Relaxed surfaces of Na2HgGe (P63/mmc)

Miller indices refer to the conventional cell with roughly a = 4.8 Å, c = 9.7 Å. A slab's termination, or an adsorbate's site, needn't be the most stable one. Unless it was free, the lattice is the bulk crystal's, which may come from another functional.

A (0001) slab (4 Ge, 4 Hg and 8 Na atoms), relaxed in r2SCAN+rVV10:
16
Lattice="4.7225 0 0 -2.3613 4.0898 0 0 0 32.4189" pbc="T T F"
Na 0 2.727 7.42
Hg 0 0 9.023
Ge 2.361 1.363 8.987
Na 0 2.727 10.63
Na 2.361 1.363 12.207
Hg 0 0 13.812
Ge 0 2.727 13.811
Na 2.361 1.363 15.421
Na 0 2.727 16.998
Hg 0 0 18.607
Ge 2.361 1.363 18.608
Na 0 2.727 20.212
Na 2.361 1.363 21.789
Hg 0 0 23.396
Ge 0 2.727 23.432
Na 2.361 1.363 24.999
